Relaxed structures from a DFT study of an O vacancy near the interface of HfO2/SiO2 on Si(001)

They can include metastable forms and reference structures, such as a clean host or a free molecule. Learned potentials proposed many of the starting structures, and made any amorphous part.

A periodic cell (H8Hf66O259Si244), relaxed in HSE06:
577
Lattice="10.8885 10.8885 0 -10.8885 10.8885 0 1.0762 -0.3654 37.9438" pbc="T T T"
O -2.561 8.101 0.206
O -8.033 13.601 0.151
O 2.862 13.606 0.158
O -2.56 18.988 0.209
Si -1.419 9.254 0.258
Si -6.854 14.723 0.283
Si 4.037 14.731 0.291
Si -1.419 20.143 0.259
Si 1.597 1.713 0.417
Si 2.012 7.044 0.37
Si -6.775 9.381 0.43
Si 4.112 9.379 0.428
Si 1.604 12.608 0.428
Si 2.014 17.935 0.365
Si -3.678 6.961 0.496
Si -3.679 17.85 0.501
Si -1.703 3.567 0.618
Si -3.377 12.673 0.573
Si 7.512 12.677 0.576
Si -1.704 14.453 0.62
Si 0.253 8.143 1.545
Si 0.254 19.03 1.544
Si -8.053 10.934 1.625
Si 2.839 10.935 1.626
Si 3.035 5.452 1.712
Si -5.244 8.185 1.748
Si 5.643 8.186 1.749
Si -2.396 10.896 1.712
Si 8.49 10.896 1.712
Si -5.209 13.661 1.659
Si 5.681 13.664 1.664
Si 3.032 16.346 1.716
Si -2.569 5.379 1.804
Si -2.569 16.266 1.805
Si 0.109 2.755 1.854
Si 0.109 13.646 1.86
Si -1.091 6.79 2.995
Si -9.353 9.527 3.001
Si 1.536 9.528 3
Si -3.844 9.566 3.047
Si 7.043 9.566 3.047
Si -6.609 12.262 2.98
Si 4.281 12.263 2.982
Si -1.091 17.677 2.996
Si 1.569 4.152 3.065
Si -6.539 6.795 3.127
Si 4.349 6.793 3.124
Si 1.568 15.044 3.07
Si -1.098 1.286 3.19
Si -3.955 4.104 3.162
Si -1.097 12.174 3.192
Si -3.957 14.989 3.159
Si -2.529 2.705 4.438
Si 0.225 5.487 4.438
Si -7.966 8.188 4.388
Si -2.47 8.163 4.37
Si 2.923 8.187 4.385
Si -5.246 10.914 4.384
Si 5.642 10.914 4.385
Si -7.949 13.627 4.377
Si -2.53 13.593 4.437
Si 2.939 13.627 4.379
Si 0.224 16.376 4.442
Si -2.472 19.051 4.369
Si -5.236 5.466 4.539
Si -10.622 10.834 4.496
Si 0.268 10.835 4.497
Si -5.235 16.354 4.535
Si -1.144 4.092 5.771
Si 4.263 4.082 5.803
Si -3.818 6.836 5.803
Si 1.58 6.845 5.779
Si -6.591 9.544 5.761
Si -1.14 9.497 5.796
Si 4.297 9.542 5.76
Si -9.271 12.261 5.785
Si -3.896 12.251 5.782
Si 1.617 12.261 5.788
Si 6.992 12.251 5.782
Si -1.145 14.98 5.773
Si 4.262 14.969 5.807
Si -3.82 17.724 5.802
Si 1.578 17.733 5.783
Si -1.142 20.384 5.796
Si 0.228 2.733 7.131
Si 2.924 5.476 7.136
Si -5.211 8.196 7.137
Si 5.676 8.194 7.137
Si -2.51 10.888 7.115
Si 8.375 10.887 7.115
Si -5.237 13.623 7.141
Si 0.227 13.62 7.134
Si 5.649 13.617 7.144
Si 2.922 16.363 7.139
Si -2.48 5.452 7.164
Si 0.222 8.161 7.166
Si -7.921 10.912 7.159
Si 2.967 10.908 7.16
Si -2.483 16.341 7.165
Si 0.218 19.049 7.167
Si -1.157 1.366 8.471
Si -3.874 4.086 8.495
Si 1.574 4.122 8.491
Si -6.577 6.815 8.488
Si -1.127 6.811 8.539
Si 4.31 6.814 8.49
Si -9.303 9.535 8.494
Si 1.587 9.534 8.499
Si -3.845 9.553 8.505
Si 7.04 9.551 8.505
Si -6.561 12.277 8.525
Si -1.158 12.255 8.476
Si 4.326 12.268 8.532
Si -3.874 14.977 8.501
Si 1.572 15.007 8.497
Si -1.133 17.699 8.541
Si 2.968 2.797 9.842
Si 0.186 10.876 9.829
Si 11.075 10.878 9.825
Si 2.966 13.676 9.846
Si -2.523 2.714 9.851
Si -5.224 5.452 9.858
Si 0.23 5.45 9.893
Si 5.664 5.456 9.864
Si -7.915 8.193 9.852
Si -2.502 8.183 9.882
Si 2.971 8.187 9.859
Si 8.38 8.185 9.884
Si -5.172 10.931 9.869
Si 5.709 10.914 9.881
Si -2.52 13.607 9.858
Si 0.222 16.338 9.894
Si 1.575 1.39 11.073
Si 1.571 12.274 11.084
Si -1.188 4.09 11.195
Si -3.882 6.817 11.218
Si 1.61 6.831 11.225
Si 7.002 6.825 11.227
Si 4.371 9.531 11.212
Si -6.513 9.553 11.189
Si -1.188 14.98 11.212
Si 1.608 17.723 11.211
Si 4.333 4.12 11.278
Si -1.163 9.55 11.266
Si 9.726 9.551 11.263
Si -3.842 12.267 11.295
Si 7.048 12.257 11.289
Si 4.336 15.001 11.272
Si 0.186 2.664 12.436
Si -7.893 10.999 12.398
Si 2.978 10.974 12.406
Si 0.191 13.552 12.454
Si -2.538 5.459 12.579
Si 2.991 5.535 12.623
Si -5.182 8.201 12.614
Si 0.24 8.184 12.58
Si -2.541 16.363 12.585
Si 2.986 16.42 12.601
Si 0.253 19.084 12.57
Si 5.7 8.179 12.656
Si -2.53 10.871 12.698
Si 8.355 10.864 12.7
Si -5.187 13.647 12.67
Si 5.699 13.628 12.662
Si 1.547 4.056 13.699
Si -9.19 9.634 13.739
Si 1.562 14.946 13.715
Si 1.678 9.616 13.761
Si -1.142 6.821 13.918
Si -6.588 12.232 13.93
Si 4.3 12.204 13.919
Si 9.806 12.224 13.942
Si -1.121 17.718 13.908
Si -3.857 4.122 14.049
Si -6.61 6.95 14.024
Si -1.096 12.232 13.957
Si 4.277 6.925 14.096
Si -3.859 9.495 14.134
Si -3.874 15.046 14.06
Si 7.035 9.493 14.153
Si 2.655 2.566 15.078
Si 0.06 5.188 15.058
Si 2.66 13.418 15.067
Si 0.068 16.083 15.062
Si 0.608 0.225 15.162
Si -2.143 2.964 15.23
Si -7.566 8.808 15.198
Si 3.296 8.793 15.232
Si -5.754 10.429 15.216
Si 5.122 10.413 15.229
Si 0.581 11.096 15.18
Si -2.165 13.887 15.212
Si -5.016 5.803 15.296
Si 5.886 5.806 15.407
Si -2.622 7.864 15.447
Si 8.306 7.871 15.449
O 1.6 1.439 15.62
O 1.586 12.309 15.592
O -1.028 4.093 15.674
O -1.032 14.997 15.66
O -3.799 6.785 15.766
O 7.128 6.799 15.752
H 0.855 5.814 16.134
H 0.853 16.714 16.144
O 3.093 3.428 16.388
O 3.11 14.185 16.424
O -2.748 13.159 16.55
O 0.371 10.306 16.603
H -5.473 10.844 16.619
H 5.401 10.854 16.626
O 8.229 13.098 16.598
O 0.364 21.167 16.553
O -8.328 8.705 16.677
O 2.523 8.685 16.706
O 5.1 16.362 16.693
O 5.232 5.546 16.873
O -1.933 8.142 16.92
O -1.877 18.999 16.92
Si 1.352 20.297 17.518
Si 1.34 9.415 17.568
O 6.541 14.569 17.835
Si 2.676 3.48 17.951
O -0.776 5.999 17.978
Si 7.91 13.744 18.049
Si 2.641 14.277 17.969
O -4.327 14.58 18.027
O -0.765 16.828 18.006
O 1.148 4.067 18.11
Si -2.991 13.681 18.067
O 1.133 14.892 18.082
Si 5.333 15.615 18.093
Si -1.068 7.579 18.182
Si -1.005 18.418 18.169
O 0.426 19.169 18.209
Si 5.404 4.79 18.296
O 0.358 8.332 18.257
O -1.596 3.584 18.497
O -8.112 12.86 18.508
O -1.573 14.372 18.484
Si -0.308 4.593 18.648
O 2.73 12.821 18.64
O 3.876 15.124 18.62
O 3.885 4.299 18.665
O -8.878 10.337 18.668
O 2.061 10.29 18.726
Si -0.317 15.403 18.662
O -3.403 12.441 18.998
O 7.453 12.685 19.186
O -4.952 5.654 19.271
O 5.966 5.664 19.537
O 6.754 10.143 19.538
Si -8.733 11.738 19.464
O -1.891 7.797 19.591
Si 2.135 11.667 19.586
O -1.773 18.699 19.589
O 0.677 1.42 19.847
O 0.616 12.134 19.93
O -4.239 10.111 19.957
Si 7.673 11.382 20.074
O -0.149 4.837 20.226
O 9.272 11.199 20.177
O -0.115 15.626 20.235
Si -3.336 11.446 20.251
O -1.739 11.13 20.418
Si -4.548 5.261 20.791
O -7.881 11.547 20.815
Si -0.436 1.106 20.938
O 3.005 11.492 20.934
O -3.019 15.16 21.003
O -3.129 4.545 21.053
Si -0.48 11.888 21.061
Si -4.411 16.058 21.058
Si -1.726 8.024 21.191
Hf 5.939 9.482 21.208
Si -1.883 18.811 21.187
Hf -4.946 8.857 21.286
O 5.197 15.166 21.414
O -4.524 6.734 21.48
O -5.592 14.916 21.477
O 3.388 5.815 21.639
O -0.496 8.88 21.593
O 7.123 11.344 21.636
O 3.093 16.71 21.628
O -6.814 8.262 21.702
O 7.44 8.294 21.709
O -3.776 12.045 21.676
O -0.913 2.437 21.797
Hf -1.227 4.52 21.775
Hf -1.204 15.302 21.791
O 4.423 8.281 21.86
O -0.83 13.261 21.915
O -0.987 19.868 21.927
O -1.65 6.597 22.026
O 1.774 7.88 21.974
O -3.054 8.625 22.016
O -1.702 17.4 21.995
O 1.45 18.743 21.997
O 0.146 0.299 22.21
O 2.808 3.213 22.171
Si 3.92 4.379 22.189
O 2.853 14.069 22.215
Si 3.803 15.36 22.176
Si 3.187 7.272 22.281
O 0.144 11.122 22.345
Si 2.907 18.185 22.258
O -5.554 10.298 22.584
O 5.047 10.6 22.678
Hf -7.775 11.956 22.732
Hf 3.242 11.975 22.883
O 0.329 4.823 23.116
Hf 0.759 9.223 23.077
Hf 0.579 20.166 23.091
O -8.36 10.017 23.246
O 0.364 15.7 23.163
Hf -3.35 6.734 23.311
Hf -3.459 17.423 23.251
O 2.61 9.993 23.401
Hf -4.329 11.737 23.543
O 1.519 1.843 23.645
Hf 6.512 11.788 23.648
O -6.037 12.824 23.587
O 1.589 12.711 23.744
O 4.969 13.019 23.673
O -4.462 5.113 23.756
O 3.761 15.642 23.815
Hf -0.501 1.595 23.851
O 3.806 4.621 23.85
O -2.083 4.91 23.919
Hf -0.44 12.419 23.946
O 8.291 12.956 23.871
O -2.075 15.7 23.918
O -4.466 15.818 23.908
O 3.237 18.235 23.947
O 3.366 7.255 23.974
O -5.084 7.686 23.995
O -2.486 12.84 24.044
Hf 1.812 3.851 24.118
O 5.856 7.542 24.078
Hf 4.441 9.191 24.141
Hf -6.542 9.271 24.134
Hf 1.827 14.731 24.183
O 0.579 7.801 24.564
O 0.509 18.736 24.594
Hf -0.505 6.041 24.712
O -0.248 10.609 24.749
O 10.56 10.689 24.67
Hf -0.543 16.913 24.691
O -2.212 18.278 24.735
O -2.178 7.48 24.779
O 6.268 10.125 24.816
O -4.715 10.17 24.91
Hf 7.441 14.571 24.922
Hf 4.989 16.887 24.937
Hf 5.005 5.893 25.027
Hf -3.391 14.462 25.049
O -7.227 11.212 25.077
O 3.772 11.34 25.147
O 0.054 3.067 25.197
O 0.105 13.952 25.274
O 1.337 5.485 25.425
O -4.353 12.571 25.538
O 1.316 16.408 25.458
O 6.579 12.539 25.622
Hf -6.394 13.087 25.695
O 2.657 3.008 25.838
O 5.573 14.992 25.822
O 2.717 13.928 25.907
Hf 2.072 18.249 25.928
Hf 2.114 7.314 25.981
O -7.233 8.786 26.032
O 3.674 8.773 25.991
Hf 4.575 13.169 26.019
O -5.35 14.881 26.011
O -4.221 6.282 26.287
O 6.645 6.259 26.367
O 3.691 6.041 26.506
O 8.582 9.737 26.488
O -2.32 9.786 26.538
O 3.69 16.959 26.463
O -1.121 6.012 26.591
O -1.157 16.878 26.589
Hf 8.262 7.553 26.725
Hf 10.47 10.468 26.742
O 1.415 0.796 26.835
O -2.94 3.743 26.838
Hf -2.627 7.585 26.778
O 1.234 9.104 26.845
Hf -0.392 10.439 26.779
Hf -4.116 10.633 26.778
Hf 6.788 10.623 26.759
O 1.204 20.035 26.826
Hf -7.923 10.484 26.918
Hf 3.002 10.458 26.89
O 1.45 11.667 26.882
O -2.924 14.639 26.944
O 9.896 12.379 27.013
Hf 0.89 2.732 27.111
O -0.97 12.353 27.059
Hf 0.922 13.604 27.152
O -6.244 11.804 27.347
O 4.765 11.55 27.424
O -4.408 8.779 27.553
O 6.455 8.812 27.57
Hf 6.456 15.737 27.796
Hf -4.417 15.797 27.926
O 1.875 6.887 28.037
O -0.973 7.93 28.035
O 5.013 14.124 28.045
O 1.848 17.836 28.026
O -0.981 18.802 28.023
O -0.543 3.923 28.179
O 7.32 11.914 28.225
O -3.657 12.028 28.189
O -0.507 14.804 28.207
O 2.216 3.77 28.29
O 2.273 14.679 28.311
Hf -2.031 13.386 28.392
Hf 8.829 13.397 28.354
Hf 3.22 16.457 28.444
Hf 3.322 5.471 28.492
O -2.924 6.129 28.499
O -6.027 14.57 28.536
O -2.907 17.04 28.566
Hf -0.983 5.861 28.739
Hf -0.98 16.747 28.738
O 2.766 9.677 28.844
O 10.554 10.353 28.828
O 5.144 17.157 28.797
O 5.163 6.387 28.851
O -8.208 9.716 28.866
O -0.279 10.323 28.873
Hf 0.802 8.502 28.959
Hf 0.731 19.426 28.956
Hf 5.629 12.581 29.247
Hf -5.321 12.782 29.201
O 0.895 1.867 29.346
Hf -5.151 8.251 29.368
Hf 5.734 8.313 29.401
O 0.914 12.765 29.369
O -3.618 14.336 29.425
O 7.235 14.337 29.381
O -5.526 10.391 29.582
O 5.392 10.458 29.763
O -7.172 12.362 29.907
O 3.704 12.362 29.89
O 0.139 6.941 30.104
O 0.147 17.82 30.099
Hf 2.335 2.955 30.183
O 9.236 12.782 30.247
Hf 2.359 13.852 30.2
O -1.63 12.75 30.275
O 2.83 5.104 30.365
O -3.555 8.171 30.376
O 7.34 8.191 30.393
O 2.915 15.984 30.352
Hf -7.3 10.327 30.49
Hf 3.531 10.327 30.532
Hf -0.009 11.373 30.58
Hf 10.851 11.383 30.563
O -1.373 4.643 30.75
O -1.374 15.519 30.765
O -6.518 8.419 30.853
O 4.355 8.447 30.891
O 0.94 9.349 30.869
O 0.811 20.251 30.866
O 5.818 13.385 31.238
O -5.049 13.351 31.251
Hf -2.981 14.118 31.409
Hf 7.893 14.134 31.375
O 1.908 0.833 31.59
O 1.932 11.723 31.619
O 1.056 14.581 31.643
O 1.043 3.666 31.651
Si -3.193 8.396 31.934
O 3.501 3.385 32.038
Si -0.324 4.478 31.959
Si 7.687 8.399 31.953
Si -0.32 15.371 31.967
O -3.832 4.925 32.085
Hf 0.266 7.854 32.127
O 3.49 14.267 32.065
O -3.833 15.797 32.104
Hf 0.241 18.742 32.131
O -1.728 7.847 32.178
O 2.377 18.096 32.247
O -1.744 18.719 32.204
O 2.38 7.196 32.27
O -3.435 9.945 32.302
O 7.453 9.946 32.327
O -1.018 10.958 32.269
O 9.851 11.009 32.267
Hf 2.499 16.072 32.447
Hf 2.493 5.171 32.458
Si -6.083 13.47 32.51
Si 4.81 13.481 32.522
O 0.338 5.798 32.596
O -3.072 12.581 32.637
O 7.783 12.599 32.611
O 0.337 16.691 32.607
O -7.687 9.829 32.655
O 3.202 9.832 32.71
O -4.393 7.588 32.768
O 6.485 7.582 32.776
Hf -6.847 7.942 32.947
Si -2.484 11.118 32.923
Si 8.386 11.145 32.921
O -6.671 12 32.881
O 4.236 12.007 32.906
O 4.722 16.837 32.946
O 4.718 5.939 32.955
Hf 4.044 7.938 32.964
Si -8.174 11.347 32.971
Si 2.734 11.354 33.009
O -1.12 3.581 33.082
Si -4.519 5.936 33.104
Si 6.364 5.929 33.112
O -1.104 14.462 33.09
O -5.479 14.175 33.848
O 0.283 8.692 33.925
O 5.413 14.195 33.856
O 0.276 19.588 33.925
O 1.91 0.753 34.305
O 1.913 11.658 34.328
O 2.421 5.199 34.419
O 2.434 16.1 34.406
O -3.708 5.831 34.514
O -2.635 10.935 34.546
O 8.244 10.966 34.544
O -3.714 16.72 34.523
Si -0.905 3.424 34.739
Si -0.904 14.309 34.748
O 3.405 7.612 34.819
O 3.404 18.514 34.801
O 0.614 2.855 35.089
O 0.619 13.759 35.104
O -1.637 7.447 35.248
O 3.476 2.499 35.336
O -1.262 4.895 35.293
O -2.092 13.368 35.26
O 3.477 13.411 35.348
O 8.786 13.39 35.263
O -1.274 15.777 35.3
O -1.637 18.33 35.254
Si 1.947 1.917 35.446
Si 2.433 6.449 35.44
Si -0.144 8.122 35.362
Si -5.789 13.652 35.377
Si 5.1 13.674 35.386
Si 2.439 17.348 35.43
Si -0.146 19.012 35.362
Si -2.41 6.045 35.482
O -4.69 12.439 35.513
O 6.193 12.458 35.526
Si 1.951 12.825 35.464
Si -2.416 16.932 35.489
Si -3.079 12.111 35.562
Si 7.803 12.132 35.568
O 0.928 6.974 35.73
O 0.932 17.865 35.72
O -0.09 9.203 36.604
O -5.462 14.657 36.62
O 5.428 14.676 36.63
O -0.091 20.09 36.606
O 1.869 1.228 36.91
O 2.864 5.896 36.906
O 1.872 12.13 36.924
O 2.872 16.794 36.895
O -3.027 5.986 36.982
O -3.031 16.876 36.989
O -2.743 11.668 37.068
O 8.145 11.678 37.069
H -0.152 3.626 37.23
H -5.052 9.592 37.165
H 5.833 9.588 37.162
H -0.15 14.515 37.234
O -6.781 7.887 37.893
O 4.105 7.883 37.895
